Relaxed structures from a DFT study of C2H5 adsorbed on Pt(111)

They can include metastable forms and reference structures, such as a clean host or a free molecule. Learned potentials proposed many of the starting structures, and made any amorphous part.

A slab (C2H5Pt76), relaxed in rev-vdW-DF2 with the first 38 atoms held:
83
Lattice="12.1874 0 0 -6.0937 10.5546 0 0 0 25" pbc="T T F"
Pt 0 0 6
Pt 4.811 0.555 6
Pt 9.622 1.111 6
Pt 2.245 1.667 6
Pt 7.056 2.222 6
Pt -0.321 2.777 6
Pt 4.49 3.333 6
Pt 9.301 3.889 6
Pt 1.924 4.444 6
Pt 6.735 5 6
Pt -0.641 5.555 6
Pt 4.169 6.111 6
Pt -3.207 6.666 6
Pt 1.604 7.222 6
Pt 6.414 7.777 6
Pt -0.962 8.333 6
Pt 3.849 8.888 6
Pt -3.528 9.444 6
Pt 1.283 9.999 6
Pt 3.207 0.37 8.283
Pt 8.018 0.926 8.283
Pt 0.641 1.481 8.283
Pt 5.452 2.037 8.283
Pt 10.263 2.592 8.283
Pt 2.886 3.148 8.283
Pt 7.697 3.703 8.283
Pt 0.321 4.259 8.283
Pt 5.132 4.814 8.283
Pt -2.245 5.37 8.283
Pt 2.566 5.925 8.283
Pt 7.377 6.481 8.283
Pt 0 7.036 8.283
Pt 4.811 7.592 8.283
Pt -2.566 8.147 8.283
Pt 2.245 8.703 8.283
Pt -5.132 9.258 8.283
Pt -0.321 9.814 8.283
Pt 4.49 10.369 8.283
Pt 1.608 0.183 10.54
Pt 6.42 0.733 10.538
Pt 11.23 1.296 10.542
Pt 3.853 1.847 10.541
Pt 8.664 2.407 10.541
Pt 1.288 2.967 10.54
Pt 6.096 3.516 10.541
Pt -1.274 4.076 10.539
Pt 3.53 4.628 10.541
Pt 8.342 5.184 10.541
Pt 5.769 6.296 10.538
Pt -1.597 6.849 10.541
Pt -4.166 7.96 10.539
Pt 5.45 9.069 10.538
Pt -1.915 9.623 10.538
Pt 2.889 10.183 10.541
Pt 0.975 5.756 10.572
Pt 3.189 7.404 10.577
Pt 0.658 8.502 10.574
Pt 0.012 0.01 12.833
Pt 4.821 0.564 12.832
Pt 9.632 1.122 12.836
Pt 2.254 1.673 12.834
Pt 7.066 2.232 12.833
Pt -0.312 2.786 12.835
Pt 4.499 3.339 12.834
Pt 9.309 3.898 12.832
Pt 1.934 4.447 12.833
Pt 6.748 5.006 12.833
Pt -0.632 5.559 12.829
Pt 4.187 6.114 12.829
Pt -3.196 6.676 12.833
Pt 6.427 7.785 12.831
Pt -0.956 8.344 12.829
Pt 3.864 8.903 12.828
Pt -3.52 9.454 12.832
Pt 1.291 10.015 12.832
Pt 1.615 7.23 13.047
C 1.544 7.235 15.137
H 1.056 6.282 15.389
H 0.865 8.066 15.381
H 3.387 8.331 15.546
H 3.575 6.555 15.56
C 2.89 7.383 15.807
H 2.745 7.377 16.905

A slab (C2H5Pt76), relaxed in rev-vdW-DF2 with the first 38 atoms held:
83
Lattice="12.1874 0 0 -6.0937 10.5546 0 0 0 25" pbc="T T F"
Pt 0 0 6
Pt 4.811 0.555 6
Pt 9.622 1.111 6
Pt 2.245 1.667 6
Pt 7.056 2.222 6
Pt -0.321 2.777 6
Pt 4.49 3.333 6
Pt 9.301 3.889 6
Pt 1.924 4.444 6
Pt 6.735 5 6
Pt -0.641 5.555 6
Pt 4.169 6.111 6
Pt -3.207 6.666 6
Pt 1.604 7.222 6
Pt 6.414 7.777 6
Pt -0.962 8.333 6
Pt 3.849 8.888 6
Pt -3.528 9.444 6
Pt 1.283 9.999 6
Pt 3.207 0.37 8.283
Pt 8.018 0.926 8.283
Pt 0.641 1.481 8.283
Pt 5.452 2.037 8.283
Pt 10.263 2.592 8.283
Pt 2.886 3.148 8.283
Pt 7.697 3.703 8.283
Pt 0.321 4.259 8.283
Pt 5.132 4.814 8.283
Pt -2.245 5.37 8.283
Pt 2.566 5.925 8.283
Pt 7.377 6.481 8.283
Pt 0 7.036 8.283
Pt 4.811 7.592 8.283
Pt -2.566 8.147 8.283
Pt 2.245 8.703 8.283
Pt -5.132 9.258 8.283
Pt -0.321 9.814 8.283
Pt 4.49 10.369 8.283
Pt 1.607 0.183 10.539
Pt 11.224 1.293 10.538
Pt 3.859 1.846 10.538
Pt 8.662 2.406 10.541
Pt 1.287 2.961 10.54
Pt 6.099 3.51 10.538
Pt -1.278 4.074 10.541
Pt 3.532 4.625 10.541
Pt 8.343 5.185 10.541
Pt 0.967 5.745 10.54
Pt 5.775 6.293 10.541
Pt -1.594 6.854 10.539
Pt 3.21 7.406 10.541
Pt -4.166 7.962 10.541
Pt 5.449 9.074 10.538
Pt -1.917 9.627 10.541
Pt 6.431 0.725 10.575
Pt 0.655 8.534 10.572
Pt 2.869 10.182 10.577
Pt 0.012 0.008 12.831
Pt 4.817 0.567 12.829
Pt 9.638 1.127 12.828
Pt 2.253 1.677 12.832
Pt 7.064 2.238 12.832
Pt -0.308 2.788 12.834
Pt 4.501 3.342 12.832
Pt 9.312 3.899 12.835
Pt 1.934 4.45 12.834
Pt 6.746 5.01 12.833
Pt -0.632 5.564 12.835
Pt 4.179 6.117 12.834
Pt -3.198 6.676 12.832
Pt 1.613 7.224 12.833
Pt 6.428 7.784 12.833
Pt -0.953 8.337 12.829
Pt 3.866 8.891 12.829
Pt -3.517 9.454 12.833
Pt 1.295 10.008 13.048
C 1.232 10.016 15.138
H 6.623 0.272 15.382
H 0.774 9.049 15.393
H 9.138 0.613 15.535
H 3.284 9.398 15.558
C 2.576 10.206 15.803
H 2.434 10.203 16.901
